Relaxed surfaces of Sr2NiH5 (I4mm)

Miller indices refer to the conventional cell with roughly a = 5.2 Å, c = 7.5 Å. A slab's termination, or an adsorbate's site, needn't be the most stable one. Unless it was free, the lattice is the bulk crystal's, which may come from another functional.

A (100) slab (30 H, 6 Ni and 12 Sr atoms), relaxed in RPBE:
48
Lattice="7.5667 0 0 0 10.7274 0 0 0 23.0716" pbc="T T F"
H 5.826 1.557 7.897
H 5.826 3.793 7.897
H 5.826 6.921 7.897
H 5.826 9.156 7.897
Sr 3.893 5.357 8.819
Sr 3.893 10.721 8.819
H 3.883 2.675 8.898
Sr 7.496 5.357 8.942
H 3.883 8.039 8.898
Sr 7.496 10.721 8.942
Ni 5.562 2.675 8.993
Ni 5.562 8.039 8.993
H 5.666 1.534 10.107
H 5.666 3.816 10.107
H 5.666 6.898 10.107
H 5.666 9.179 10.107
H 1.921 1.134 10.347
H 1.921 4.216 10.347
H 1.921 6.497 10.347
H 1.921 9.58 10.347
Sr 0 2.675 11.536
Sr 3.684 2.675 11.536
H 0.089 5.357 11.536
Ni 1.754 5.357 11.536
Sr 0 8.039 11.536
Sr 3.684 8.039 11.536
H 0.089 10.721 11.536
Ni 1.754 10.721 11.536
H 1.921 1.134 12.725
H 1.921 4.216 12.724
H 1.921 6.498 12.725
H 1.921 9.58 12.724
H 5.666 1.534 12.965
H 5.666 3.816 12.964
H 5.666 6.898 12.965
H 5.666 9.179 12.964
Ni 5.562 2.675 14.079
Sr 7.496 5.357 14.13
Ni 5.562 8.039 14.079
Sr 7.496 10.72 14.13
H 3.883 2.675 14.174
H 3.883 8.039 14.174
Sr 3.893 5.357 14.253
Sr 3.893 10.721 14.253
H 5.826 1.557 15.175
H 5.826 3.793 15.174
H 5.826 6.921 15.175
H 5.826 9.157 15.174

A (100) slab with H added as an adsorbate (31 H, 6 Ni and 12 Sr atoms), relaxed in RPBE with the first 28 atoms held:
49
Lattice="7.5667 0 0 0 10.7274 0 0 0 23.0716" pbc="T T F"
H 5.826 1.557 6.647
H 5.826 3.793 6.647
H 5.826 6.921 6.647
H 5.826 9.156 6.647
H 3.883 2.675 7.648
Sr 3.893 5.357 7.569
H 3.883 8.039 7.648
Sr 3.893 10.721 7.569
Ni 5.562 2.675 7.743
Sr 7.496 5.357 7.692
Ni 5.562 8.039 7.743
Sr 7.496 10.721 7.692
H 5.666 1.534 8.857
H 5.666 3.816 8.857
H 5.666 6.898 8.857
H 5.666 9.179 8.857
H 1.921 1.134 9.097
H 1.921 4.216 9.097
H 1.921 6.497 9.097
H 1.921 9.58 9.097
Sr 0 2.675 10.286
Sr 3.684 2.675 10.286
H 0.089 5.357 10.286
Ni 1.754 5.357 10.286
Sr 0 8.039 10.286
Sr 3.684 8.039 10.286
H 0.089 10.721 10.286
Ni 1.754 10.721 10.286
H 1.941 1.145 11.444
H 1.943 9.57 11.444
H 1.91 4.214 11.49
H 1.91 6.5 11.49
H 5.685 1.589 11.736
H 5.673 3.86 11.697
H 5.672 6.854 11.696
H 5.687 9.125 11.736
Ni 5.575 2.732 12.82
Sr 7.472 5.357 12.824
Ni 5.575 7.982 12.82
H 3.892 2.743 12.908
Sr 3.906 5.357 12.937
H 3.892 7.972 12.908
Sr 0.028 10.721 13.025
Sr 3.826 10.72 13.167
H 5.848 1.636 13.913
H 5.826 3.832 13.925
H 5.827 6.882 13.924
H 5.848 9.078 13.913
H 1.88 10.719 14.405

A (101) slab (30 H, 6 Ni and 12 Sr atoms), relaxed in r2SCAN with the first 16 atoms held:
48
Lattice="5.256 0 0 0.0628 9.1295 0 0 0 26.1436" pbc="T T F"
Sr 3.919 3.826 11.997
Sr 1.322 8.391 11.997
H 2.669 1.497 12.063
H 0.072 6.062 12.063
H 5.086 1.419 12.175
H 1.342 3.997 12.18
H 2.489 5.984 12.175
H 4.001 8.561 12.18
Ni 3.815 0.83 13.011
Ni 1.218 5.394 13.011
H 2.776 0.105 14.041
H 3.938 2.083 14.047
H 0.18 4.67 14.041
H 1.342 6.648 14.047
Sr 1.26 2.313 14.146
Sr 3.919 6.878 14.146
H 2.76 4.507 7.713
H 0.164 9.071 7.713
Sr 1.343 2.272 7.764
Sr 4.002 6.836 7.764
H 4.051 2.405 7.956
H 5.225 4.413 7.963
H 1.455 6.97 7.956
H 2.628 8.978 7.963
Ni 3.892 3.844 8.704
Ni 1.296 8.409 8.704
H 1.308 0.568 9.727
H 2.808 3.145 9.723
H 3.968 5.133 9.727
H 0.212 7.71 9.723
Sr 3.928 0.769 9.847
Sr 1.331 5.333 9.847
Sr 3.86 0.796 16.285
Sr 1.264 5.361 16.285
H 5.243 3.051 16.382
H 2.646 7.615 16.382
H 1.281 0.97 16.508
H 2.426 2.959 16.498
H 3.94 5.535 16.508
H 5.086 7.524 16.498
Ni 1.134 2.379 17.328
Ni 3.794 6.944 17.328
H 0.053 1.646 18.339
H 2.713 6.211 18.339
H 1.251 3.659 18.356
Sr 3.864 3.849 18.366
H 3.911 8.224 18.356
Sr 1.267 8.414 18.366

A (213) slab (60 H, 12 Ni and 24 Sr atoms, net moment 1 μB), relaxed in r2SCAN with the first 40 atoms held:
96
Lattice="5.256 0 0 0.0628 23.0035 0 0 0 25.6333" pbc="T T F"
H 1.279 0.068 11.027
Sr 3.856 0.318 11.033
H 3.938 11.569 11.027
Sr 1.26 11.819 11.033
H 5.265 6.05 11.111
H 2.669 17.552 11.111
H 2.427 6.019 11.244
H 5.086 17.521 11.244
H 2.776 9.732 11.76
H 0.18 21.233 11.76
Sr 3.856 3.951 11.886
Sr 1.26 15.453 11.886
H 1.279 4.178 11.991
H 3.938 15.68 11.991
Ni 1.155 5.785 12.24
Ni 3.815 17.287 12.24
H 1.279 7.335 12.732
Sr 3.856 7.585 12.738
H 3.938 18.837 12.732
Sr 1.26 19.087 12.738
H 2.606 1.816 12.817
H 5.265 13.318 12.817
H 5.023 1.785 12.949
H 2.427 13.287 12.949
H 0.117 5.498 13.466
H 2.776 16.999 13.466
Sr 3.856 11.219 13.591
Sr 1.26 22.721 13.591
H 1.279 11.446 13.697
H 3.938 22.947 13.697
Ni 3.752 1.551 13.946
Ni 1.155 13.053 13.946
H 3.876 3.101 14.438
Sr 1.197 3.351 14.444
H 1.279 14.603 14.438
Sr 3.856 14.853 14.444
H 2.606 9.084 14.522
H 5.265 20.585 14.522
H 5.023 9.052 14.655
H 2.427 20.554 14.655
H 2.519 2.845 7.802
H 4.939 2.795 8.051
H 1.337 6.687 8.314
H 3.977 18.158 8.318
H 1.227 12.675 8.379
Sr 1.245 0.794 8.464
Sr 3.855 12.33 8.524
H 3.857 1.117 8.663
Ni 3.73 2.613 8.931
Sr 1.239 4.545 9.146
Ni 1.242 14.071 9.133
H 1.247 15.649 9.15
H 3.878 4.072 9.345
Sr 3.88 16.053 9.293
H 2.627 10.315 9.442
H 5.31 21.833 9.415
H 2.494 21.833 9.588
H 5.022 10.269 9.664
Sr 1.279 8.194 10.044
H 2.551 13.85 10.024
H 5.179 13.86 10.002
Sr 3.937 19.718 10.013
H 2.702 2.383 10.06
H 3.956 8.522 10.399
H 1.419 19.973 10.406
Ni 3.796 10.051 10.597
Ni 1.223 21.546 10.56
Sr 1.225 7.008 15.246
H 0.13 12.757 15.18
Sr 3.866 18.459 15.239
H 2.812 1.252 15.271
H 3.914 7.25 15.384
H 1.311 18.739 15.416
Ni 3.78 8.81 15.619
Ni 1.151 20.336 15.651
H 3.899 10.321 16.077
H 1.257 21.908 16.119
Sr 3.866 21.978 16.054
H 2.457 4.962 16.186
H 5.172 4.96 16.236
H 5.126 16.426 16.239
Sr 1.243 10.579 16.25
H 2.529 16.408 16.286
H 2.759 8.529 16.828
H 0.055 20.039 16.854
Sr 3.802 3.031 16.979
Sr 1.205 14.282 17.095
Ni 1.205 4.727 17.166
H 3.85 14.641 17.197
Ni 3.842 16.222 17.176
H 1.189 3.135 17.269
Sr 3.829 6.483 17.809
Sr 1.195 17.934 17.755
H 1.365 12.131 17.944
H 3.833 17.627 17.915
H 1.212 6.052 18.039

A (310) slab (40 H, 8 Ni and 16 Sr atoms), relaxed in r2SCAN with the first 22 atoms held:
64
Lattice="7.3886 0 0 -3.6943 8.3489 0 0 0 28.7716" pbc="T T F"
H 1.899 4.053 12.098
H 5.603 1.439 12.605
Sr -0.01 5.832 12.714
Sr 3.684 5.832 12.714
H 1.909 1.876 12.824
H 1.899 7.611 13.33
H 0.103 3.326 13.55
Ni 1.733 3.326 13.55
H -1.796 7.391 13.77
H 1.909 4.776 14.276
Sr -0.01 0.82 14.386
Sr 3.684 0.82 14.386
H -1.785 5.214 14.495
H 1.899 2.599 15.002
Ni -1.961 6.664 15.222
H 3.797 6.664 15.222
H 5.593 2.379 15.441
H -1.785 8.113 15.948
Sr -0.01 4.158 16.057
Sr 3.684 4.158 16.057
H 5.603 0.202 16.167
H -1.796 5.937 16.673
Sr 3.53 4.225 8.002
H 2.195 6.377 8.037
H 0.454 1.486 8.532
H 3.534 1.608 8.459
H -1.928 5.794 8.73
Ni 1.989 1.629 8.833
H 1.909 3.165 9.337
Sr 0.111 7.366 9.317
H 5.474 3.603 9.485
Sr 3.794 7.58 9.48
H 2.033 0.666 10.076
Ni -2.014 5.044 10.222
H 3.739 5.08 10.264
H 5.653 0.705 10.411
Sr 0.006 2.629 10.881
H -1.727 6.466 10.915
Sr 3.726 2.437 11.085
H 1.931 6.874 11.141
H -1.803 4.309 11.658
H 0.132 8.301 11.84
Ni 1.755 8.328 11.87
H 3.775 1.644 16.877
Ni 5.404 1.654 16.901
H 1.865 5.686 17.068
H 5.573 3.108 17.629
Sr 3.641 7.587 17.638
H 1.892 3.519 17.824
Sr -0.028 7.395 17.852
H 5.546 0.956 18.391
Ni 1.798 4.969 18.536
H 1.793 0.792 18.554
H 0.161 4.967 18.558
H 2.075 6.418 19.195
Sr 3.568 2.388 19.282
H -1.906 7.022 19.49
Sr -0.093 2.682 19.583
Ni 1.506 0.161 19.967
H 2.07 4.255 20.001
H 3.716 8.268 20.541
H 5.174 3.659 20.693
H 1.832 1.466 20.794
Sr 3.841 5.802 20.756

A (112) slab (40 H, 8 Ni and 16 Sr atoms, net moment 0.4 μB), relaxed in r2SCAN with the first 26 atoms held:
64
Lattice="7.465 0 0 0 10.5121 0 0 0 25.9113" pbc="T T F"
Ni 3.733 1.504 11.697
Ni 3.733 6.76 11.697
H 2.111 1.381 11.822
H 5.354 1.381 11.822
Sr 1.866 4.059 11.771
Sr 5.599 4.059 11.771
H 2.111 6.637 11.822
H 5.354 6.637 11.822
Sr 1.866 9.315 11.771
Sr 5.599 9.315 11.771
H 3.733 2.543 12.956
H 3.733 7.799 12.956
H 0 0.053 13.165
H 0 5.309 13.165
H 0 2.892 13.301
H 0 8.148 13.301
Ni 0 4.164 14.325
Ni 0 9.42 14.325
Sr 1.866 1.463 14.398
Sr 5.599 1.463 14.398
H 1.621 4.04 14.45
H 5.844 4.04 14.45
Sr 1.866 6.719 14.398
Sr 5.599 6.719 14.398
H 1.621 9.296 14.45
H 5.844 9.296 14.45
H 3.733 6.605 7.652
H 0 0.166 8.048
H 0 5.309 8.075
H 0 2.937 8.247
H 0 8.203 8.399
Sr 1.878 6.667 9.004
Sr 5.587 6.667 9.004
Sr 1.769 1.441 9.185
Sr 5.696 1.441 9.185
Ni 0 4.113 9.209
Ni 0 9.476 9.222
H 1.537 4.002 9.284
H 5.928 4.002 9.284
H 1.538 9.362 9.272
H 5.927 9.362 9.272
H 0 5.137 10.361
H 0 10.507 10.396
H 3.733 2.63 10.46
H 3.733 7.914 10.515
H 3.733 0.266 10.603
H 3.733 5.491 10.668
H 3.733 2.748 15.705
H 0 5.133 15.673
H 3.733 5.504 15.749
H 0 10.38 15.659
H 3.733 0.281 15.84
H 3.733 8.03 15.765
Ni 3.733 6.762 16.751
Ni 3.733 1.574 16.852
Sr 1.992 9.358 16.933
Sr 5.473 9.358 16.933
H 2.098 1.444 16.99
H 5.367 1.444 16.99
Sr 2.018 4.128 16.97
Sr 5.447 4.128 16.97
H 2.229 6.754 17.274
H 5.236 6.754 17.274
H 3.733 2.717 18.06

A (312) slab (40 H, 8 Ni and 16 Sr atoms, net moment 0.5 μB), relaxed in r2SCAN with the first 28 atoms held:
64
Lattice="5.256 0 0 0.1256 12.8924 0 0 0 28.9243" pbc="T T F"
H 4.001 4.136 12.095
Ni 1.281 7.602 12.222
Sr 1.322 4.319 12.265
Sr 1.385 10.765 12.265
H 4.064 10.865 12.494
H 0.242 6.576 12.951
H 2.794 12.852 13.072
H 5.212 12.741 13.151
H 1.404 8.439 13.616
Ni 3.94 11.906 13.744
Sr 3.919 2.177 13.786
Sr 3.982 8.623 13.786
H 1.342 2.277 14.016
H 2.902 10.88 14.473
H 0.072 4.263 14.594
H 2.489 4.152 14.673
H 4.064 12.743 15.138
Sr 1.26 0.034 15.308
Ni 1.218 3.317 15.265
Sr 1.322 6.48 15.308
H 4.001 6.58 15.537
H 0.18 2.291 15.994
H 2.732 8.567 16.115
H 5.149 8.456 16.194
H 1.342 4.154 16.66
Sr 3.919 4.338 16.829
Ni 3.877 7.621 16.787
Sr 3.982 10.784 16.829
Sr 4.082 11.086 7.699
H 1.534 10.852 7.937
H 0.109 0.042 8.473
H 2.673 12.788 8.67
Ni 1.363 11.952 9.159
Sr 1.34 2.204 9.264
Sr 1.378 8.708 9.288
H 4.046 2.192 9.515
H 0.278 10.935 9.846
H 2.737 4.236 10.03
H 5.202 4.083 10.185
H 1.439 12.788 10.566
Ni 3.887 3.275 10.71
Sr 4.009 6.339 10.75
Sr 3.927 0.058 10.8
H 1.397 6.588 10.917
H 2.793 2.285 11.423
H 0.146 8.549 11.511
H 2.562 8.417 11.612
H 1.416 10.803 17.107
H 2.787 6.607 17.46
H 0.144 12.761 17.676
H 2.505 12.626 17.769
H 3.791 1.974 18.224
H 3.995 8.469 18.186
Sr 1.352 8.507 18.316
Ni 1.291 11.795 18.317
Sr 1.216 2.162 18.388
H 0.269 10.802 18.997
H 2.821 3.929 19.186
H 4.886 3.929 19.17
Ni 3.852 2.899 19.591
H 1.445 12.528 19.697
Sr 4.026 12.844 19.814
H 4.934 2.114 20.349
H 2.779 2.119 20.359

A (103) slab (50 H, 10 Ni and 20 Sr atoms), relaxed in r2SCAN with the first 24 atoms held:
80
Lattice="9.1298 0 0 -3.0418 10.1186 0 0 0 26.4318" pbc="T T F"
Sr -0.658 2.57 12.035
Sr -2.179 7.629 12.035
H 4.743 0.244 12.164
H 4.078 2.44 12.174
H 3.222 5.304 12.164
H 2.557 7.5 12.174
Ni 5.475 1.664 12.499
Ni 3.954 6.723 12.499
H 6.73 0.845 13.143
H 6.073 3.044 13.134
H 5.209 5.904 13.143
H 4.552 8.103 13.134
Sr 2.394 0.733 13.151
Sr 0.873 5.793 13.151
H 1.588 3.249 13.254
H 0.067 8.309 13.254
Sr 3.925 3.956 14.267
Sr 2.404 9.016 14.267
H 0.196 1.631 14.397
H -0.469 3.827 14.406
H -1.325 6.69 14.397
H -1.99 8.887 14.406
Ni 0.928 3.051 14.731
Ni -0.593 8.11 14.731
H 2.906 2.544 7.95
H 2.297 4.567 7.948
H 1.385 7.604 7.95
H 0.776 9.626 7.948
Ni 3.548 3.84 8.378
Ni 2.026 8.9 8.378
H 5.741 0.085 8.741
Sr 0.55 2.937 8.715
H 4.828 3.124 8.742
H 4.22 5.144 8.741
Sr -0.971 7.996 8.715
H 3.307 8.184 8.742
H 1.453 0.449 8.77
H -0.068 5.509 8.77
Sr 3.804 1.159 9.803
Sr 2.283 6.218 9.803
H 8.608 1.075 10.076
H 7.762 3.897 10.081
H 7.087 6.134 10.076
H 6.241 8.957 10.081
Ni 0.877 0.276 10.3
Ni -0.643 5.335 10.3
Sr 5.463 4.42 10.808
Sr 3.942 9.479 10.808
H 1.492 1.674 10.877
H 0.643 4.508 10.877
H -0.029 6.733 10.877
H -0.878 9.568 10.877
H 6.116 1.856 11.004
H 4.595 6.915 11.004
Sr 6.959 2.114 15.331
Sr 5.438 7.173 15.331
H 2.173 2.222 15.404
H 1.515 4.435 15.392
H 0.653 7.281 15.404
H -0.005 9.494 15.392
H 6.15 4.628 15.46
H 4.629 9.687 15.46
Sr 0.81 0.253 16.459
Sr -0.711 5.312 16.459
H 5.603 0.165 16.649
H 4.758 2.987 16.636
H 4.082 5.224 16.649
H 3.237 8.046 16.636
Ni 5.493 4.431 16.955
Ni 3.973 9.49 16.955
H 7.652 0.797 17.52
Sr 2.479 3.518 17.546
H 6.802 3.6 17.535
H 6.131 5.856 17.52
Sr 0.958 8.577 17.546
H 5.281 8.659 17.535
H 2.996 0.915 18.019
H 1.475 5.974 18.019
Sr 5.591 1.7 18.658
Sr 4.07 6.759 18.658

A (211) slab (50 H, 10 Ni and 20 Sr atoms), relaxed in r2SCAN with the first 32 atoms held:
80
Lattice="9.1298 0 0 3.1141 10.031 0 0 0 27.6981" pbc="T T F"
H 6.207 2.23 11.966
H 7.764 7.245 11.966
H 1.562 2.217 12.203
Sr 6.86 4.822 12.169
H 3.12 7.232 12.203
Sr 8.417 9.838 12.169
H 2.525 4.88 12.265
H 4.082 9.896 12.265
Ni 2.222 0.811 12.7
Ni 3.779 5.827 12.7
H 3.619 1.455 13.243
H 5.176 6.47 13.243
Sr 8.355 1.637 13.295
Sr 9.912 6.652 13.295
H 9.058 4.123 13.536
H 10.615 9.138 13.536
H 1.624 0.875 14.218
H 3.181 5.891 14.218
Sr 2.277 3.467 14.421
Sr 3.834 8.483 14.421
H 6.109 0.862 14.455
H 7.071 3.525 14.516
H 7.666 5.877 14.455
H 8.628 8.541 14.516
Ni 8.326 4.472 14.952
Ni 9.883 9.487 14.952
H 8.166 0.1 15.495
Sr 3.772 0.282 15.547
H 9.723 5.115 15.495
Sr 5.329 5.298 15.547
H 4.475 2.768 15.787
H 6.032 7.783 15.787
H 8.913 0.014 7.814
H 2.422 7.608 7.934
Ni 3.491 8.639 8.489
H 4.951 9.17 8.795
Sr 9.822 9.408 8.752
Sr 8.196 4.381 8.933
H 7.564 1.879 9.058
H 9.148 6.651 9.094
H 1.638 3.626 9.366
Sr 0.698 1.132 9.893
H 6.094 3.611 9.973
Sr 2.3 6.254 9.97
H 7.756 8.561 9.977
H 2.925 8.751 9.966
H 5.555 1.193 10.076
H 7.122 6.173 10.094
Ni 6.788 2.195 10.452
Ni 8.39 7.136 10.469
Sr 5.422 7.982 10.87
H 8.177 2.893 10.998
Sr 3.834 2.953 11.035
H 9.766 7.827 10.999
H 2.95 0.492 11.258
H 4.486 5.458 11.26
H 7.731 4.595 16.486
H 9.303 9.491 16.504
Sr 8.339 7.123 16.621
H 3.059 4.589 16.698
H 4.671 9.531 16.737
H 2.482 2.18 16.78
H 4.055 7.164 16.767
Sr 6.754 2.166 16.885
Ni 3.714 3.164 17.174
Ni 5.311 8.111 17.214
H 9.222 1.42 17.746
H 5.113 3.905 17.658
H 6.726 8.771 17.739
Sr 9.907 3.911 17.842
Sr 11.52 9.003 17.767
H 10.585 6.506 18.369
H 3.152 3.27 18.728
Sr 3.962 5.699 18.767
H 4.67 8.157 18.754
Sr 2.359 0.719 18.863
H 7.847 3.142 18.918
H 7.317 0.73 19.02
Ni 8.588 1.675 19.177
H 0.765 2.193 19.911

A (301) slab (60 H, 12 Ni and 24 Sr atoms), relaxed in r2SCAN with the first 46 atoms held:
96
Lattice="10.5659 0 0 -2.6459 11.3933 0 0 0 26.1995" pbc="T T F"
Sr -0.013 1.847 10.943
Sr 5.27 1.847 10.943
H -1.163 7.514 11.128
H 1.132 7.524 11.126
H 4.12 7.514 11.128
H 6.414 7.524 11.126
H 1.479 3.85 11.645
H 3.774 3.84 11.647
H 6.762 3.85 11.645
H 9.057 3.84 11.647
H -0.018 9.537 11.826
H 5.265 9.537 11.826
Sr 2.624 9.647 11.799
Sr 7.907 9.647 11.799
Ni -0.018 7.951 12.204
Ni 5.265 7.951 12.204
Sr 2.624 6.053 12.656
Sr 7.907 6.053 12.656
H 1.132 0.337 12.839
H 4.12 0.327 12.841
H 6.414 0.337 12.839
H 9.403 0.327 12.841
H 1.128 8.046 13.36
H 6.411 8.046 13.36
H -1.167 8.056 13.358
H 4.116 8.056 13.358
H -0.018 2.35 13.539
H 5.265 2.35 13.539
Sr 2.624 2.46 13.512
Sr 7.907 2.46 13.512
Ni -0.018 0.764 13.917
Ni 5.265 0.764 13.917
Sr -0.022 10.259 14.369
Sr 5.261 10.259 14.369
H 1.474 4.533 14.554
H 3.769 4.543 14.552
H 6.757 4.533 14.554
H 9.052 4.543 14.552
H 1.128 0.859 15.073
H 4.116 0.869 15.071
H 6.411 0.859 15.073
H 9.399 0.869 15.071
Sr -0.022 6.666 15.225
Sr 5.261 6.666 15.225
H 2.62 6.556 15.252
H 7.903 6.556 15.252
H -1.581 10.518 7.864
H 1.547 10.516 7.864
H 3.702 10.518 7.864
H 6.83 10.516 7.864
H -0.012 1.194 8.408
H 5.271 1.194 8.408
Sr 2.63 1.321 8.363
Sr 7.913 1.321 8.363
Ni 2.625 10.994 8.86
Ni 7.908 10.994 8.86
Sr -0.018 9.077 9.245
Sr 5.265 9.077 9.245
H 1.47 3.219 9.466
H 3.791 3.224 9.464
H 6.753 3.219 9.466
H 9.074 3.224 9.464
H -1.528 11.113 9.932
H 1.494 11.113 9.932
H 3.755 11.113 9.932
H 6.777 11.113 9.932
Sr -0.013 5.283 10.037
Sr 5.27 5.283 10.037
H 2.632 5.302 10.133
H 7.915 5.302 10.133
Ni 2.628 3.709 10.498
Ni 7.911 3.709 10.498
Ni 2.62 4.975 15.617
Ni 7.902 4.975 15.617
Sr -0.02 3.149 16.046
Sr 5.263 3.149 16.046
H -1.165 8.706 16.24
H 1.119 8.706 16.242
H 4.118 8.706 16.24
H 6.402 8.706 16.242
H 1.443 5.113 16.77
H 3.789 5.103 16.774
H 6.726 5.113 16.77
H 9.072 5.103 16.774
H -0.025 10.657 16.965
Sr 2.616 10.735 17.049
H 5.258 10.657 16.965
Sr 7.899 10.735 17.049
Ni -0.024 9.036 17.266
Ni 5.259 9.036 17.266
Sr 2.618 7.106 17.75
Sr 7.901 7.106 17.75
H -1.113 9.013 18.375
H 1.063 9.014 18.376
H 4.17 9.013 18.375
H 6.346 9.014 18.376

A (100) slab with C added as an adsorbate (1 C, 30 H, 6 Ni and 12 Sr atoms, net moment 1.9 μB), relaxed in RPBE with the first 28 atoms held:
49
Lattice="7.5667 0 0 0 10.7274 0 0 0 23.0716" pbc="T T F"
H 5.826 1.557 6.647
H 5.826 3.793 6.647
H 5.826 6.921 6.647
H 5.826 9.156 6.647
H 3.883 2.675 7.648
Sr 3.893 5.357 7.569
H 3.883 8.039 7.648
Sr 3.893 10.721 7.569
Ni 5.562 2.675 7.743
Sr 7.496 5.357 7.692
Ni 5.562 8.039 7.743
Sr 7.496 10.721 7.692
H 5.666 1.534 8.857
H 5.666 3.816 8.857
H 5.666 6.898 8.857
H 5.666 9.179 8.857
H 1.921 1.134 9.097
H 1.921 4.216 9.097
H 1.921 6.497 9.097
H 1.921 9.58 9.097
Sr 0 2.675 10.286
Sr 3.684 2.675 10.286
H 0.089 5.357 10.286
Ni 1.754 5.357 10.286
Sr 0 8.039 10.286
Sr 3.684 8.039 10.286
H 0.089 10.721 10.286
Ni 1.754 10.721 10.286
H 2.048 6.455 11.44
H 2.037 9.617 11.441
H 1.879 1.154 11.472
H 1.878 4.194 11.471
H 5.627 1.539 11.725
H 5.629 3.808 11.727
H 5.484 6.792 11.671
H 5.483 9.29 11.667
Ni 5.518 2.673 12.83
Sr 7.415 5.461 12.837
Sr 7.408 10.614 12.834
Sr 3.846 0.016 12.929
H 3.829 2.675 12.931
Sr 3.85 5.332 12.933
H 3.899 8.037 12.907
Ni 5.559 8.039 12.947
C 7.423 8.029 12.992
H 5.786 1.573 13.922
H 5.79 3.772 13.922
H 5.557 6.782 13.999
H 5.557 9.289 14.001

A (100) slab with C added as an adsorbate (1 C, 30 H, 6 Ni and 12 Sr atoms, net moment 0.8 μB), relaxed in RPBE with the first 28 atoms held:
49
Lattice="7.5667 0 0 0 10.7274 0 0 0 23.0716" pbc="T T F"
H 5.826 1.557 6.647
H 5.826 3.793 6.647
H 5.826 6.921 6.647
H 5.826 9.156 6.647
H 3.883 2.675 7.648
Sr 3.893 5.357 7.569
H 3.883 8.039 7.648
Sr 3.893 10.721 7.569
Ni 5.562 2.675 7.743
Sr 7.496 5.357 7.692
Ni 5.562 8.039 7.743
Sr 7.496 10.721 7.692
H 5.666 1.534 8.857
H 5.666 3.816 8.857
H 5.666 6.898 8.857
H 5.666 9.179 8.857
H 1.921 1.134 9.097
H 1.921 4.216 9.097
H 1.921 6.497 9.097
H 1.921 9.58 9.097
Sr 0 2.675 10.286
Sr 3.684 2.675 10.286
H 0.089 5.357 10.286
Ni 1.754 5.357 10.286
Sr 0 8.039 10.286
Sr 3.684 8.039 10.286
H 0.089 10.721 10.286
Ni 1.754 10.721 10.286
H 1.997 1.128 11.457
H 1.988 4.22 11.462
H 1.91 6.504 11.484
H 1.898 9.574 11.488
H 5.509 1.419 11.659
H 5.592 3.955 11.671
H 5.629 6.901 11.689
H 5.628 9.18 11.692
Sr 7.416 0.04 12.832
Ni 5.683 2.648 12.756
Sr 7.411 5.304 12.847
Ni 5.506 8.04 12.845
Sr 3.877 5.368 12.904
H 3.824 8.033 12.945
Sr 3.861 10.708 12.924
H 4.081 2.673 13.178
H 0.851 2.943 13.423
C 7.365 2.695 13.723
H 5.772 6.852 13.928
H 5.764 9.23 13.932
H 7.446 2.314 14.766

A (100) slab with N added as an adsorbate (30 H, 1 N, 6 Ni and 12 Sr atoms), relaxed in RPBE with the first 28 atoms held:
49
Lattice="7.5667 0 0 0 10.7274 0 0 0 23.0716" pbc="T T F"
H 5.826 1.557 6.647
H 5.826 3.793 6.647
H 5.826 6.921 6.647
H 5.826 9.156 6.647
H 3.883 2.675 7.648
Sr 3.893 5.357 7.569
H 3.883 8.039 7.648
Sr 3.893 10.721 7.569
Ni 5.562 2.675 7.743
Sr 7.496 5.357 7.692
Ni 5.562 8.039 7.743
Sr 7.496 10.721 7.692
H 5.666 1.534 8.857
H 5.666 3.816 8.857
H 5.666 6.898 8.857
H 5.666 9.179 8.857
H 1.921 1.134 9.097
H 1.921 4.216 9.097
H 1.921 6.497 9.097
H 1.921 9.58 9.097
Sr 0 2.675 10.286
Sr 3.684 2.675 10.286
H 0.089 5.357 10.286
Ni 1.754 5.357 10.286
Sr 0 8.039 10.286
Sr 3.684 8.039 10.286
H 0.089 10.721 10.286
Ni 1.754 10.721 10.286
H 2.103 6.434 11.446
H 2.099 9.642 11.445
H 1.9 1.15 11.457
H 1.902 4.197 11.459
H 5.645 1.54 11.717
H 5.644 3.806 11.717
H 5.402 6.851 11.693
H 5.399 9.231 11.69
N 7.446 8.04 12.706
Ni 5.546 2.673 12.811
Sr 3.879 0.079 12.919
H 3.846 2.673 12.95
Sr 3.88 5.268 12.92
Sr 7.493 5.695 12.914
H 3.878 8.039 12.94
Ni 5.461 8.038 12.86
Sr 7.49 10.385 12.91
H 5.856 1.582 13.889
H 5.858 3.765 13.887
H 5.494 6.81 13.957
H 5.497 9.258 13.957

A (100) slab with N added as an adsorbate (30 H, 1 N, 6 Ni and 12 Sr atoms, net moment 1.7 μB), relaxed in RPBE with the first 28 atoms held:
49
Lattice="7.5667 0 0 0 10.7274 0 0 0 23.0716" pbc="T T F"
H 5.826 1.557 6.647
H 5.826 3.793 6.647
H 5.826 6.921 6.647
H 5.826 9.156 6.647
H 3.883 2.675 7.648
Sr 3.893 5.357 7.569
H 3.883 8.039 7.648
Sr 3.893 10.721 7.569
Ni 5.562 2.675 7.743
Sr 7.496 5.357 7.692
Ni 5.562 8.039 7.743
Sr 7.496 10.721 7.692
H 5.666 1.534 8.857
H 5.666 3.816 8.857
H 5.666 6.898 8.857
H 5.666 9.179 8.857
H 1.921 1.134 9.097
H 1.921 4.216 9.097
H 1.921 6.497 9.097
H 1.921 9.58 9.097
Sr 0 2.675 10.286
Sr 3.684 2.675 10.286
H 0.089 5.357 10.286
Ni 1.754 5.357 10.286
Sr 0 8.039 10.286
Sr 3.684 8.039 10.286
H 0.089 10.721 10.286
Ni 1.754 10.721 10.286
H 1.941 1.131 11.459
H 5.62 1.365 11.502
H 1.939 4.224 11.455
H 1.939 6.49 11.455
H 5.62 9.349 11.502
H 1.941 9.583 11.459
H 5.84 3.861 11.875
H 5.839 6.853 11.874
Ni 5.57 2.496 12.668
Ni 5.57 8.218 12.668
Sr 7.443 10.721 12.806
H 3.943 2.682 12.943
H 3.943 8.032 12.943
Sr 3.964 10.721 13.005
Sr 7.564 5.357 13.064
Sr 4.099 5.357 13.219
H 5.987 1.627 13.953
H 5.987 9.087 13.953
N 5.914 5.357 14.952
H 5.927 4.539 15.572
H 5.925 6.176 15.571
